Relaxed structures: amorphous Co50Fe21Zr17Nb12

A learned potential made each cell by melting and quenching, and DFT then relaxed it at 0 K.

A cell of the glass, with its volume free (50 Co, 21 Fe, 12 Nb and 17 Zr atoms), relaxed in r2SCAN:
100
Lattice="11.1467 0 0 0 11.1467 0 0 0 11.1467" pbc="T T T"
Co 8.816 5.417 0.161
Zr 3.269 8.775 0.189
Zr 7.065 7.32 0.389
Fe 9.873 3.447 0.739
Fe 4.517 0.158 0.759
Fe 7.655 3.084 0.823
Co 9.652 0.877 0.906
Nb 3.434 4.095 0.871
Fe 5.363 2.493 1.264
Nb 0.594 5.055 1.299
Co 1.23 7.68 1.296
Zr 9.99 7.786 1.447
Zr 0.727 10.573 1.408
Co 2.524 1.597 1.492
Co 4.687 6.628 1.505
Nb 7.195 0.556 1.605
Co 6.286 4.939 1.662
Co 7.979 9.381 1.701
Co 0.22 2.172 2.126
Nb 5.413 9.161 2.245
Co 2.663 6.012 2.492
Zr 8.586 5.114 2.82
Co 3.229 10.898 2.808
Fe 9.138 2.356 2.873
Fe 1.975 3.696 3.14
Fe 3.951 2.25 3.175
Co 6.772 2.948 3.176
Nb 2.49 8.437 3.312
Nb 9.534 10.921 3.343
Fe 5.511 0.538 3.391
Fe 6.59 7.027 3.445
Co 0.168 9.207 3.418
Co 10.853 4.118 3.528
Co 0.28 6.618 3.471
Nb 4.737 4.705 3.644
Co 7.099 9.929 3.946
Nb 1.225 1.145 4.046
Co 4.388 7.257 3.979
Co 7.684 1.178 4.444
Zr 9.017 8.173 4.429
Co 4.473 9.721 4.564
Co 8.895 3.369 4.991
Co 3.796 0.784 5.069
Fe 5.648 2.507 5.23
Fe 3.073 3.036 5.24
Zr 2.185 5.687 5.22
Co 2.058 10.142 5.24
Co 10.053 1.366 5.495
Co 0.502 3.301 5.535
Fe 0.734 8.147 5.469
Co 10.679 10.208 5.552
Nb 7.057 4.978 5.697
Co 6.01 0.116 5.796
Zr 10.192 5.688 5.774
Co 4.759 6.427 6.017
Fe 8.341 10.463 5.972
Co 3.228 8.205 6.125
Zr 6.16 8.557 6.098
Co 2.014 1.271 6.454
Co 8.119 7.011 6.56
Fe 4.594 4.253 6.654
Fe 4.058 10.453 6.948
Zr 7.754 1.826 7.096
Co 0.546 11.014 7.337
Fe 4.568 1.767 7.42
Fe 2.313 3.515 7.413
Co 9.072 4.009 7.362
Co 0.986 7.063 7.396
Zr 9.959 8.578 7.71
Co 0.481 4.912 7.767
Co 9.437 0.045 7.923
Zr 10.947 2.33 7.923
Co 6.511 3.898 8.013
Fe 5.942 6.248 8.024
Co 6.469 10.591 8.054
Zr 3.206 6.204 8.368
Zr 2.025 9.335 8.449
Co 4.767 8.682 8.518
Fe 2.401 1.258 8.744
Nb 8.431 5.929 8.779
Fe 7.096 8.42 8.842
Co 4.158 3.6 8.907
Co 4.283 10.902 9.35
Co 0.126 0.082 9.6
Co 8.142 3.571 9.675
Co 1.884 4.121 9.709
Co 10.495 4.196 9.725
Zr 6.325 1.468 9.891
Zr 0.386 6.657 9.933
Co 9.362 1.754 9.995
Co 9.268 7.812 10.121
Fe 4.943 7.057 10.154
Zr 8.722 10.239 10.318
Nb 5.882 4.661 10.436
Co 3.78 2.021 10.536
Co 0.305 9.123 10.512
Co 6.061 9.8 10.64
Co 2.318 11.093 10.682
Nb 0.861 2.212 10.872
Co 2.742 6.142 11.069

A cell of the glass, with its volume free (50 Co, 21 Fe, 12 Nb and 17 Zr atoms), relaxed in r2SCAN:
100
Lattice="11.1515 0 0 0 11.1515 0 0 0 11.1515" pbc="T T T"
Zr 3.807 4.608 0.012
Nb 9.873 2.059 0.144
Co 5.228 2.17 0.105
Fe 4.526 9.394 0.145
Co 9.077 8.454 0.162
Co 1.313 5.733 0.384
Co 5.131 7.147 0.659
Zr 6.957 4.344 0.805
Co 3.047 1.935 0.857
Fe 2.851 7.497 0.981
Nb 9.757 6.037 1.079
Fe 7.289 7.035 1.144
Zr 2.302 10.401 1.444
Nb 0.375 8.128 1.483
Nb 7.02 9.512 1.54
Co 11.035 3.991 1.578
Co 4.785 0.252 1.656
Fe 0.877 1.66 1.83
Zr 7.347 1.418 1.927
Co 2.269 3.808 2.053
Zr 9.913 10.594 2.345
Fe 4.585 8.892 2.453
Co 9.845 1.999 2.624
Co 9.035 8.063 2.643
Nb 4.692 2.799 2.693
Fe 8.878 4.004 2.759
Fe 1.353 5.904 2.793
Zr 4.622 6.04 2.904
Co 7.771 6.084 3.221
Fe 2.467 8.031 3.359
Co 2.543 1.513 3.54
Co 6.7 4.095 3.626
Co 10.204 5.955 3.55
Co 6.695 8.121 3.687
Fe 1.141 10.131 3.71
Co 3.419 10.448 3.987
Zr 0.261 3.484 4.084
Co 0.068 8.03 4.095
Zr 6.005 10.892 4.143
Co 2.797 4.52 4.177
Co 8.285 9.987 4.182
Co 0.266 0.933 4.29
Co 4.555 8.325 4.709
Nb 8.878 1.309 4.754
Co 6.596 2.334 4.993
Co 4.278 1.542 5.19
Fe 4.871 4.08 5.157
Nb 8.915 7.794 5.165
Zr 8.636 4.503 5.532
Fe 10.598 10.109 5.481
Co 3.32 6.23 5.612
Zr 6.197 6.413 5.727
Nb 2.023 8.816 5.806
Fe 1.972 0.294 5.906
Zr 0.547 5.963 5.902
Fe 4.388 10.215 6.2
Zr 2.471 3.1 6.33
Co 6.629 9.138 6.297
Co 8.522 10.71 6.523
Co 6.232 0.589 6.719
Co 10.81 1.07 6.688
Co 10.896 3.376 6.684
Co 10.82 8.167 6.84
Co 4.319 7.935 7.04
Fe 5.492 3.001 7.134
Co 8.689 6.706 7.279
Fe 3.838 0.971 7.454
Zr 8.191 2.246 7.665
Co 7.109 4.943 7.882
Nb 4.351 5.278 7.866
Fe 2.092 7.422 7.861
Co 2.869 9.843 8.044
Fe 0.493 10.043 8.023
Co 9.812 4.879 8.054
Co 6.361 7.475 8.184
Fe 1.489 1.334 8.266
Zr 8.741 9.015 8.441
Co 5.394 9.893 8.474
Zr 1.554 4.685 8.821
Co 7.426 11.098 8.761
Co 9.911 0.424 8.857
Co 5.622 1.423 8.908
Fe 10.715 2.642 8.936
Co 3.626 2.876 9.06
Zr 11.077 7.249 9.427
Co 6.008 3.676 9.471
Nb 3.94 7.561 9.574
Co 8.529 3.808 9.712
Nb 8.245 6.345 9.803
Zr 3.505 0.316 10.017
Co 5.861 5.968 10.015
Fe 1.926 9.012 10.137
Co 6.664 8.601 10.261
Co 7.494 1.859 10.413
Co 10.571 4.65 10.382
Fe 0.989 0.981 10.556
Nb 10.786 10.07 10.663
Co 6.071 11.074 10.759
Co 8.419 10.809 10.894
Co 1.317 3.202 10.955

A cell of the glass, with its volume free (50 Co, 21 Fe, 12 Nb and 17 Zr atoms), relaxed in r2SCAN:
100
Lattice="11.1315 0 0 0 11.1315 0 0 0 11.1315" pbc="T T T"
Fe 0.622 7.065 0.178
Zr 1.945 4.605 0.536
Co 10.363 4.576 0.499
Co 6.08 6.467 0.479
Co 6.1 2.22 0.696
Zr 7.74 4.383 0.786
Zr 8.104 10.824 0.753
Zr 3.665 7.193 0.879
Co 1.535 9.186 0.927
Fe 8.142 7.902 1.081
Co 5.905 8.892 1.107
Co 4.866 4.424 1.248
Co 2.529 0.402 1.387
Fe 0.153 10.958 1.404
Zr 10.118 2.263 1.55
Co 10.253 8.768 1.733
Co 1.541 2.378 2.036
Co 9.989 6.343 1.972
Zr 5.269 0.253 2.157
Co 7.827 1.73 2.257
Co 3.29 9.455 2.396
Co 3.852 2.631 2.477
Co 0.341 4.358 2.894
Zr 1.353 7.161 2.937
Fe 2.803 4.799 3.025
Co 7.617 9.33 2.983
Co 9.456 10.889 2.985
Co 9.03 4.208 3.085
Co 4.799 5.908 3.09
Zr 7.445 6.42 3.06
Zr 6.389 3.3 3.38
Co 0.773 9.735 3.405
Nb 5.131 8.458 3.595
Fe 0.262 0.985 3.708
Co 9.606 8.141 3.816
Nb 2.822 0.437 3.93
Fe 1.782 2.881 4.32
Co 10.263 5.993 4.32
Nb 8.987 2.038 4.519
Nb 6.97 0.033 4.591
Fe 2.839 8.891 4.709
Co 4.965 1.433 4.782
Co 1.456 5.29 5.013
Fe 7.203 8.229 5.026
Co 10.737 3.791 5.122
Zr 4.256 3.949 5.149
Co 5.83 6.08 5.247
Co 3.326 6.617 5.197
Zr 9.867 10.257 5.393
Nb 8.127 5.006 5.547
Zr 0.588 7.865 5.804
Co 1.603 10.479 5.865
Co 6.829 2.531 5.973
Fe 4.294 10.421 5.983
Fe 9.082 7.551 6.168
Co 5.044 8.136 6.173
Co 3.04 1.418 6.321
Nb 0.375 1.612 6.256
Fe 2.164 3.652 6.696
Co 8.502 0.756 6.781
Co 9.082 3.141 6.816
Fe 10.467 5.547 6.843
Co 5.772 0.694 7.073
Nb 7.108 9.729 7.099
Co 6.516 4.427 7.437
Co 1.665 5.87 7.372
Fe 6.82 6.964 7.352
Nb 2.889 8.465 7.462
Nb 4.263 5.804 7.566
Co 9.538 9.261 7.807
Co 0.173 3.661 7.87
Zr 4.489 2.716 8.026
Nb 0.569 10.432 8.053
Co 7.361 2.137 8.297
Co 4.986 9.566 8.333
Fe 3.286 0.078 8.368
Fe 9.975 1.656 8.443
Co 9.059 6.958 8.399
Co 1.706 1.832 8.57
Fe 0.271 7.569 8.554
Co 2.378 4.111 9.063
Zr 8.928 4.305 9.061
Co 8.525 11.038 9.151
Co 4.702 7.496 9.433
Co 0.252 5.417 9.47
Co 6.752 5.9 9.48
Fe 2.426 6.53 9.544
Nb 6.042 0.616 9.725
Zr 7.137 8.577 9.815
Co 1.95 8.835 9.782
Fe 6.223 3.502 9.86
Fe 0.351 2.89 10.212
Fe 4.392 5.024 10.153
Co 1.574 0.119 10.408
Zr 10.292 9.237 10.369
Co 10.506 0.757 10.473
Co 8.384 2.06 10.536
Fe 9.39 6.572 10.705
Zr 4.016 10.029 10.78
Nb 3.642 2.075 10.925

A cell of the glass, with its volume free (50 Co, 21 Fe, 12 Nb and 17 Zr atoms), relaxed in r2SCAN:
100
Lattice="11.1356 0 0 0 11.1356 0 0 0 11.1356" pbc="T T T"
Fe 7.561 10.431 0.049
Co 8.293 4.957 0.235
Co 3.557 7.695 0.158
Nb 1.102 9.049 0.15
Co 5.743 6.345 0.333
Co 7.743 8.118 0.309
Co 3.876 4.502 0.396
Zr 1.496 6.122 0.635
Co 9.861 6.887 0.78
Co 10.611 4.343 0.882
Zr 3.943 10.458 0.874
Co 9.765 9.365 1.114
Co 0.032 2.036 1.245
Nb 6.227 4.078 1.475
Co 8.812 2.997 1.562
Co 5.498 8.45 1.681
Fe 0.421 10.847 1.792
Co 4.08 2.527 1.928
Fe 7.389 6.591 2.04
Co 9.175 0.663 2.085
Fe 2.248 1.158 2.092
Zr 6.41 1.165 2.211
Zr 1.781 3.761 2.444
Co 0.367 8.147 2.385
Co 2.697 8.16 2.384
Zr 4.34 6.231 2.624
Nb 7.652 9.6 2.55
Nb 10.27 5.485 3.112
Co 9.156 7.762 3.092
Co 4.266 0.353 3.301
Fe 10.278 2.941 3.343
Co 1.445 6.158 3.435
Co 10.144 10.032 3.418
Co 7.666 3.003 3.566
Co 4.958 3.753 3.733
Fe 4.588 9.033 3.842
Co 0.588 1.248 3.872
Zr 2.008 10.133 4.006
Co 6.628 7.807 4.119
Co 6.44 10.629 4.348
Zr 7.188 5.184 4.503
Nb 3.083 2.134 4.631
Fe 11.063 7.986 4.605
Fe 2.958 4.899 4.66
Zr 8.826 1.093 4.84
Fe 2.433 7.568 4.874
Fe 5.981 1.83 5.015
Fe 0.878 3.51 5.137
Co 9.169 6.603 5.177
Co 9.615 3.876 5.405
Co 10.982 10.564 5.444
Zr 8.611 9.181 5.553
Fe 4.431 11.102 5.569
Zr 4.765 6.642 5.76
Fe 5.062 3.77 6.022
Fe 5.941 9.215 6.112
Co 11.001 1.769 6.264
Co 7.444 3.214 6.34
Zr 0.431 5.798 6.337
Co 3.528 9.079 6.357
Co 7.105 0.287 6.685
Fe 7.265 7.121 6.703
Co 3.971 1.939 6.946
Zr 2.008 0.25 6.955
Fe 3.156 4.692 6.999
Co 8.772 5.251 7.099
Zr 0.745 8.689 7.086
Co 2.807 7.054 7.436
Co 1.809 2.913 7.521
Co 6.178 5.026 7.603
Co 9.455 7.616 7.584
Nb 10.007 10.848 7.607
Fe 8.987 2.169 7.651
Co 10.765 3.708 7.822
Co 4.907 10.753 7.808
Co 5.268 7.91 7.998
Nb 6.028 2.135 8.239
Nb 7.286 9.472 8.451
Co 1.638 5.078 8.73
Co 0.268 1.494 8.757
Co 8.104 3.984 8.837
Co 3.927 3.501 8.912
Co 8.182 0.44 9.101
Nb 3.297 9.268 9.087
Co 3.324 1.028 9.209
Fe 0.994 10.279 9.193
Fe 1.383 7.38 9.341
Nb 4.093 6.086 9.395
Zr 7.334 6.535 9.397
Zr 10.327 5.641 9.515
Nb 9.776 8.729 9.748
Co 5.601 0.063 10.036
Co 5.943 4.261 10.057
Co 9.966 2.974 10.175
Zr 1.687 3.077 10.42
Fe 5.606 8.644 10.434
Nb 10.2 0.339 10.698
Zr 7.539 2.162 10.735
Fe 4.679 2.206 10.827
Co 1.758 0.469 10.96
